Relaxed structures: Pnma YCrO3(110) on P42/mnm TiO2(101)

1 cell of YCrO3(110) on 2 of TiO2(101), with [001] along [10-1]; the film is strained by +4.4% and −1.7% in the plane and −1.1% along its normal. The learned potential PET-MAD placed the film on the substrate, for up to three pairs of terminations. DFT then relaxed up to 6 Å on each side of the interface, with the rest of the substrate held and the rest of the film rigid, and the same atoms of each slab alone.

The interface (18 Cr, 118 O, 32 Ti and 18 Y atoms), relaxed in r2SCAN+rVV10:
186
Lattice="0 5.4581 0 -9.175 0 0 0 0 53.76" pbc="T T F"
O -8.214 1.795 7.013
O -3.626 1.795 7.013
O -7.845 4.523 7.014
O -3.257 4.523 7.014
Ti -8.947 0.342 7.818
Ti -4.359 0.342 7.818
Ti -7.109 3.07 7.818
Ti -2.522 3.07 7.818
O -5.978 1.435 8.458
O -1.391 1.435 8.458
O -5.492 4.165 8.459
O -0.904 4.165 8.459
O -8.252 0.213 9.491
O -3.664 0.213 9.491
O -7.805 2.943 9.491
O -3.218 2.943 9.491
Ti -6.774 1.361 10.171
Ti -2.187 1.361 10.171
Ti -4.694 4.089 10.169
Ti -0.107 4.089 10.169
O -5.501 2.569 10.96
O -0.913 2.569 10.96
O -5.969 5.298 10.96
O -1.381 5.298 10.96
O -7.771 1.347 11.928
O -3.183 1.347 11.928
O -8.284 4.076 11.93
O -3.697 4.076 11.93
Ti -4.588 2.554 12.696
Ti 0 2.554 12.696
Ti -6.881 5.283 12.696
Ti -2.294 5.283 12.696
O -5.485 0.998 13.453
O -0.898 0.998 13.453
O -5.983 3.727 13.453
O -1.396 3.727 13.453
O -8.277 2.507 14.426
O -3.689 2.507 14.426
O -7.779 5.237 14.426
O -3.192 5.237 14.426
Ti -4.588 0.952 15.182
Ti 0 0.952 15.182
Ti -6.881 3.681 15.182
Ti -2.294 3.681 15.182
O -5.983 2.125 15.938
O -1.396 2.125 15.938
O -5.485 4.854 15.938
O -0.898 4.854 15.938
O -8.277 0.905 16.912
O -3.689 0.905 16.912
O -7.779 3.634 16.912
O -3.192 3.634 16.912
Ti -6.881 2.078 17.668
Ti -2.294 2.078 17.668
Ti -4.588 4.807 17.668
Ti 0 4.807 17.668
O -5.983 0.522 18.424
O -1.396 0.522 18.424
O -5.485 3.251 18.424
O -0.898 3.251 18.424
O -7.779 2.032 19.397
O -3.192 2.032 19.397
O -8.277 4.761 19.397
O -3.689 4.761 19.397
Ti -6.881 0.476 20.154
Ti -2.294 0.476 20.154
Ti -4.588 3.205 20.154
Ti 0 3.205 20.154
O -5.522 1.677 20.934
O -0.896 1.663 20.914
O -5.98 4.41 20.913
O -1.398 4.41 20.879
O -7.792 0.452 21.88
O -3.224 0.46 21.89
O -8.26 3.159 21.892
O -3.74 3.178 21.898
Ti -4.562 1.571 22.633
Ti -0.045 1.624 22.614
Ti -6.911 4.399 22.597
Ti -2.397 4.375 22.774
O -1.454 2.771 23.309
O -5.557 0.092 23.436
O -0.881 0.074 23.38
O -5.963 2.864 23.506
O -7.766 4.424 24.314
O -3.796 1.524 24.376
O -8.316 1.683 24.42
O -3.224 4.323 24.386
Ti -2.305 2.467 25.002
Ti -6.917 2.78 25.026
Ti -9.156 5.452 25.117
Ti -4.988 0.084 25.316
O -1.585 0.97 25.715
O -0.671 3.789 25.739
O -6.008 1.429 25.876
O -6.218 4.228 26.39
O -3.225 2.963 26.583
O -3.962 0.192 26.95
O -8.813 0.415 27.061
Y -1.974 4.715 27.178
Cr -7.972 4.37 27.818
Cr -3.458 1.792 27.964
O -7.071 2.814 28.528
Y -5.201 4.457 28.553
O -0.431 3.859 28.729
O -2.094 0.792 28.956
Y -9.115 1.637 29.035
O -3.171 3.463 29.057
O -4.758 1.152 29.199
O -7.273 0.032 29.263
Cr -6.377 1.792 30.027
Cr -1.8 4.519 30.075
O -5.484 3.446 30.666
Y -3.473 1.861 30.929
O -8.025 2.334 30.943
O -0.484 0.158 31.058
O -1.507 2.941 31.208
O -3.172 5.122 31.312
Y -7.686 4.538 31.375
O -5.786 0.688 31.601
Cr -0.215 1.786 32.213
Cr -4.818 4.52 32.225
O -3.877 2.863 32.878
Y -1.912 4.437 33.06
O -6.432 3.928 33.172
O -8.113 0.699 33.307
O -9.082 3.435 33.344
O -1.618 1.204 33.481
Y -6.106 1.72 33.595
O -4.185 0.134 33.79
Cr -3.214 1.783 34.432
Cr -7.8 4.515 34.433
O -2.242 3.436 35.074
Y -0.323 1.851 35.269
O -4.81 2.362 35.383
O -6.52 0.133 35.521
O -7.49 2.871 35.558
O -9.17 5.1 35.693
Y -4.514 4.588 35.805
O -2.552 0.707 35.988
Cr -6.194 1.784 36.636
Cr -1.606 4.515 36.637
O -0.662 2.863 37.285
Y -7.871 4.437 37.468
O -3.216 3.928 37.58
O -4.897 0.699 37.714
O -5.866 3.435 37.751
O -7.577 1.204 37.889
Y -2.89 1.72 38.002
O -0.969 0.134 38.197
Cr -9.173 1.783 38.839
Cr -4.585 4.515 38.84
O -8.201 3.436 39.481
Y -6.282 1.851 39.677
O -1.594 2.362 39.791
O -3.304 0.133 39.928
O -4.274 2.871 39.965
O -5.955 5.1 40.101
Y -1.299 4.588 40.212
O -8.511 0.707 40.395
Cr -2.978 1.784 41.043
Cr -7.565 4.515 41.044
O -6.594 2.848 41.714
Y -4.69 4.437 41.86
O -1.641 0.704 42.018
O -9.154 3.916 41.956
O -2.683 3.474 42.199
O -4.307 1.193 42.411
Y -8.838 1.712 42.431
O -6.867 0.111 42.58
Cr -1.338 4.608 43.187
Cr -5.933 1.702 43.309
O -5.027 3.407 43.935
O -0.017 0.131 44.235
Y -3.031 2.088 44.246
O -7.518 2.271 44.246
O -1.024 2.946 44.277
O -2.651 5.389 44.469
Y -7.257 4.524 44.577
O -5.466 0.494 44.999
Cr -4.223 4.638 45.195
Cr -8.945 2.118 45.543
O -3.238 3.458 46.134
Y -1.203 4.699 46.173
O -8.429 3.763 46.289
O -0.805 1.229 46.694

The strained slab of Pnma YCrO3(110) alone (18 Cr, 54 O and 18 Y atoms), relaxed in r2SCAN+rVV10:
90
Lattice="0 5.4581 0 -9.175 0 0 0 0 33.6" pbc="T T F"
O -2.299 2.559 6.749
O -3.898 0.085 7.208
Y -1.979 4.603 7.214
O -0.015 0.375 7.357
Cr -3.356 1.762 7.994
Cr -8.13 4.607 8.226
O -6.874 3.194 8.611
O -0.495 3.858 8.921
Y -5.068 4.68 8.917
O -3.143 3.534 9.146
O -2.184 0.811 9.192
Y -0.145 1.689 9.22
O -4.819 1.384 9.306
O -7.349 0.307 9.473
Cr -6.417 2.015 10.149
Cr -1.85 4.589 10.223
O -5.478 3.584 10.885
Y -3.53 1.97 11.047
O -8.079 2.529 11.056
O -0.527 0.26 11.235
O -1.553 3.022 11.37
O -3.224 5.218 11.449
Y -7.702 4.711 11.575
O -5.809 0.837 11.742
Cr -0.239 1.928 12.362
Cr -4.833 4.65 12.411
O -3.892 2.999 13.04
Y -1.926 4.574 13.222
O -6.446 4.064 13.334
O -8.127 0.836 13.469
O -9.096 3.572 13.506
O -1.632 1.341 13.644
Y -6.121 1.857 13.757
O -4.2 0.27 13.952
Cr -3.228 1.92 14.594
Cr -7.815 4.652 14.595
O -2.257 3.572 15.236
Y -0.338 1.988 15.431
O -4.824 2.498 15.545
O -6.535 0.27 15.683
O -7.504 3.007 15.72
O -0.01 5.237 15.855
Y -4.529 4.725 15.967
O -2.566 0.843 16.15
Cr -6.208 1.92 16.798
Cr -1.62 4.652 16.799
O -0.676 2.999 17.447
Y -7.886 4.574 17.63
O -3.23 4.064 17.742
O -4.912 0.836 17.876
O -5.88 3.572 17.913
O -7.591 1.341 18.051
Y -2.905 1.857 18.164
O -0.984 0.27 18.359
Cr -0.013 1.92 19.001
Cr -4.599 4.652 19.002
O -8.216 3.572 19.643
Y -6.297 1.988 19.839
O -1.609 2.498 19.953
O -3.319 0.27 20.09
O -4.289 3.007 20.127
O -5.969 5.237 20.263
Y -1.313 4.725 20.374
O -8.525 0.843 20.557
Cr -2.993 1.92 21.205
Cr -7.58 4.652 21.206
O -6.608 2.984 21.876
Y -4.705 4.574 22.022
O -9.169 4.053 22.118
O -1.655 0.84 22.18
O -2.698 3.611 22.361
O -4.322 1.33 22.573
Y -8.853 1.849 22.593
O -6.882 0.248 22.742
Cr -1.352 4.745 23.349
Cr -5.947 1.839 23.471
O -5.042 3.544 24.097
O -0.032 0.267 24.397
Y -3.046 2.225 24.408
O -7.533 2.407 24.408
O -1.039 3.082 24.44
O -2.666 0.067 24.631
Y -7.272 4.66 24.739
O -5.481 0.631 25.161
Cr -4.238 4.774 25.357
Cr -8.959 2.254 25.705
O -3.252 3.594 26.296
Y -1.218 4.835 26.335
O -8.443 3.9 26.451
O -0.82 1.366 26.856

The interface (18 Cr, 118 O, 32 Ti and 18 Y atoms), relaxed in r2SCAN+rVV10:
186
Lattice="0 5.4581 0 -9.175 0 0 0 0 53.76" pbc="T T F"
O -8.214 1.795 7.001
O -3.626 1.795 7.001
O -7.845 4.523 7.002
O -3.257 4.523 7.002
Ti -8.947 0.342 7.806
Ti -4.359 0.342 7.806
Ti -7.109 3.07 7.806
Ti -2.522 3.07 7.806
O -5.978 1.435 8.446
O -1.391 1.435 8.446
O -5.492 4.165 8.447
O -0.904 4.165 8.447
O -8.252 0.213 9.479
O -3.664 0.213 9.479
O -7.805 2.943 9.479
O -3.218 2.943 9.479
Ti -6.774 1.361 10.159
Ti -2.187 1.361 10.159
Ti -4.694 4.089 10.157
Ti -0.107 4.089 10.157
O -5.501 2.569 10.948
O -0.913 2.569 10.948
O -5.969 5.298 10.948
O -1.381 5.298 10.948
O -7.771 1.347 11.916
O -3.183 1.347 11.916
O -8.284 4.076 11.918
O -3.697 4.076 11.918
Ti -4.588 2.554 12.684
Ti 0 2.554 12.684
Ti -6.881 5.283 12.684
Ti -2.294 5.283 12.684
O -5.485 0.998 13.441
O -0.898 0.998 13.441
O -5.983 3.727 13.441
O -1.396 3.727 13.441
O -8.277 2.507 14.414
O -3.689 2.507 14.414
O -7.779 5.237 14.414
O -3.192 5.237 14.414
Ti -4.588 0.952 15.17
Ti 0 0.952 15.17
Ti -6.881 3.681 15.17
Ti -2.294 3.681 15.17
O -5.983 2.125 15.926
O -1.396 2.125 15.926
O -5.485 4.854 15.926
O -0.898 4.854 15.926
O -8.277 0.905 16.899
O -3.689 0.905 16.899
O -7.779 3.634 16.899
O -3.192 3.634 16.899
Ti -6.881 2.078 17.656
Ti -2.294 2.078 17.656
Ti -4.588 4.807 17.656
Ti 0 4.807 17.656
O -5.983 0.522 18.412
O -1.396 0.522 18.412
O -5.485 3.251 18.412
O -0.898 3.251 18.412
O -7.779 2.032 19.385
O -3.192 2.032 19.385
O -8.277 4.761 19.385
O -3.689 4.761 19.385
Ti -6.881 0.476 20.141
Ti -2.294 0.476 20.141
Ti -4.588 3.205 20.141
Ti 0 3.205 20.141
O -6.005 4.372 20.85
O -5.461 1.641 20.913
O -0.895 1.65 20.89
O -1.37 4.378 20.929
O -3.661 3.174 21.839
O -7.792 0.441 21.879
O -3.128 0.452 21.865
O -8.279 3.13 21.89
Ti -4.523 1.598 22.576
Ti -0.043 1.632 22.613
Ti -6.864 4.399 22.649
Ti -2.26 4.255 22.657
O -5.371 0.01 23.21
O -5.899 2.845 23.366
O -1.393 2.76 23.377
O -0.946 0.03 23.524
O -7.746 4.395 24.33
O -3.51 1.436 24.363
O -8.43 1.614 24.401
O -3.242 4.117 24.368
Ti -6.977 2.583 24.915
Ti -4.425 5.451 24.971
Ti -0.074 5.392 25.175
O -5.917 1.135 25.33
Ti -2.207 2.703 25.342
O -0.921 3.952 25.846
O -1.252 1.224 26.184
O -6.696 3.294 26.548
O -4.3 5.18 26.8
O -3.272 2.687 26.911
O -7.568 0.544 27.389
Y -5.403 1.558 27.374
Cr -2.019 1.596 27.961
Cr -6.816 4.416 28.081
Y -3.614 4.248 28.816
O -5.559 3.063 28.914
O -0.93 0.509 29.148
O -3.52 1.081 29.124
O -8.187 3.683 29.067
O -1.757 3.085 29.151
O -6.052 0.211 29.444
Y -8.117 1.487 29.385
Cr -0.489 4.292 30.121
Cr -5.064 1.712 30.297
O -4.037 3.254 30.879
Y -2.166 1.624 31.027
O -6.677 2.204 31.189
O -8.391 5.418 31.249
O -0.185 2.68 31.315
O -1.886 4.877 31.411
Y -6.378 4.41 31.482
O -4.433 0.504 31.72
Cr -8.072 1.605 32.396
Cr -3.479 4.318 32.402
O -2.556 2.675 33.024
Y -0.591 4.25 33.206
O -5.11 3.741 33.319
O -6.792 0.512 33.453
O -7.76 3.248 33.49
O -0.296 1.017 33.628
Y -4.785 1.533 33.741
O -2.864 5.405 33.936
Cr -1.893 1.596 34.578
Cr -6.479 4.328 34.579
O -0.921 3.249 35.22
Y -8.177 1.664 35.416
O -3.489 2.175 35.529
O -6.169 2.684 35.704
O -5.199 5.404 35.667
O -7.849 4.913 35.84
Y -3.193 4.401 35.951
O -1.23 0.52 36.134
Cr -4.873 1.596 36.782
Cr -0.285 4.328 36.783
O -8.515 2.675 37.431
Y -6.55 4.25 37.614
O -1.895 3.741 37.726
O -3.576 0.512 37.86
O -4.545 3.248 37.897
O -6.256 1.017 38.035
Y -1.569 1.533 38.148
O -8.823 5.405 38.343
Cr -7.852 1.596 38.985
Cr -3.263 4.328 38.986
O -6.88 3.249 39.628
Y -4.961 1.664 39.823
O -0.273 2.175 39.937
O -2.953 2.684 40.112
O -1.983 5.404 40.074
O -4.633 4.913 40.247
Y -9.152 4.401 40.358
O -7.19 0.52 40.541
Cr -1.657 1.596 41.189
Cr -6.244 4.328 41.19
O -5.294 2.701 41.79
Y -3.291 4.275 41.989
O -7.86 3.742 42.149
O -0.4 0.474 42.292
O -1.314 3.226 42.345
O -3.049 1.022 42.402
Y -7.587 1.522 42.51
O -5.616 0.015 42.712
Cr -4.655 1.662 43.299
Cr -0.025 4.25 43.557
O -3.725 3.299 43.947
Y -1.766 1.514 44.244
O -6.218 2.334 44.36
O -7.86 5.399 44.4
O -8.908 2.5 44.515
Y -5.797 4.535 44.75
O -1.449 4.862 44.766
O -4.067 0.615 44.852
Cr -7.628 1.525 45.423
Cr -2.868 3.985 45.54
O -2.346 2.321 46.219
O -4.479 3.974 46.531
Y -4.489 1.744 46.618
O -6.536 0.977 46.725

The strained slab of Pnma YCrO3(110) alone (18 Cr, 54 O and 18 Y atoms), relaxed in r2SCAN+rVV10:
90
Lattice="0 5.4581 0 -9.175 0 0 0 0 33.6" pbc="T T F"
O -3.095 2.179 6.809
Y -5.109 1.394 7.106
O -4.936 4.743 7.211
O -7.219 0.691 7.523
Cr -2.034 1.704 8.147
Cr -6.615 4.479 8.203
O -5.619 2.703 8.791
O -8.184 3.751 9.006
Y -3.758 4.204 9.007
O -3.461 0.988 9.2
O -1.768 3.198 9.244
O -0.795 0.641 9.275
Y -7.943 1.583 9.409
O -5.879 5.353 9.713
Cr -0.428 4.357 10.179
Cr -5.026 1.578 10.335
O -4.072 3.175 10.959
Y -2.076 1.619 11.12
O -6.627 2.141 11.239
O -0.114 2.707 11.398
O -8.344 5.402 11.354
O -1.842 4.871 11.498
Y -6.381 4.34 11.671
O -4.362 0.48 11.83
Cr -8.032 1.571 12.463
Cr -3.436 4.292 12.476
O -2.504 2.648 13.114
Y -0.538 4.222 13.296
O -5.058 3.713 13.408
O -6.739 0.484 13.542
O -7.708 3.22 13.579
O -0.244 0.99 13.717
Y -4.733 1.506 13.831
O -2.812 5.377 14.026
Cr -1.841 1.568 14.668
Cr -6.427 4.3 14.668
O -0.869 3.221 15.31
Y -8.125 1.636 15.505
O -3.436 2.147 15.619
O -6.117 2.656 15.794
O -5.147 5.377 15.757
O -7.797 4.885 15.929
Y -3.141 4.373 16.041
O -1.178 0.492 16.224
Cr -4.82 1.569 16.871
Cr -0.232 4.3 16.872
O -8.463 2.648 17.521
Y -6.498 4.222 17.703
O -1.843 3.713 17.815
O -3.524 0.484 17.95
O -4.492 3.22 17.987
O -6.204 0.99 18.125
Y -1.517 1.506 18.238
O -8.771 5.377 18.433
Cr -7.8 1.568 19.075
Cr -3.211 4.3 19.076
O -6.828 3.221 19.717
Y -4.909 1.636 19.912
O -0.221 2.147 20.026
O -2.901 2.656 20.201
O -1.931 5.377 20.164
O -4.581 4.885 20.336
Y -9.1 4.373 20.448
O -7.138 0.492 20.631
Cr -1.605 1.569 21.279
Cr -6.192 4.3 21.28
O -5.241 2.673 21.88
Y -3.239 4.247 22.079
O -7.808 3.714 22.239
O -0.348 0.447 22.381
O -1.262 3.199 22.435
O -2.997 0.994 22.492
Y -7.534 1.494 22.599
O -5.564 5.446 22.801
Cr -4.603 1.634 23.389
Cr -9.148 4.222 23.647
O -3.673 3.271 24.036
Y -1.714 1.486 24.334
O -6.166 2.306 24.45
O -7.808 5.371 24.49
O -8.855 2.472 24.605
Y -5.745 4.507 24.84
O -4.014 0.587 24.941
O -1.397 4.834 24.855
Cr -7.576 1.497 25.512
Cr -2.816 3.957 25.63
O -2.294 2.293 26.309
O -4.427 3.946 26.62
Y -4.437 1.717 26.708
O -6.484 0.949 26.815
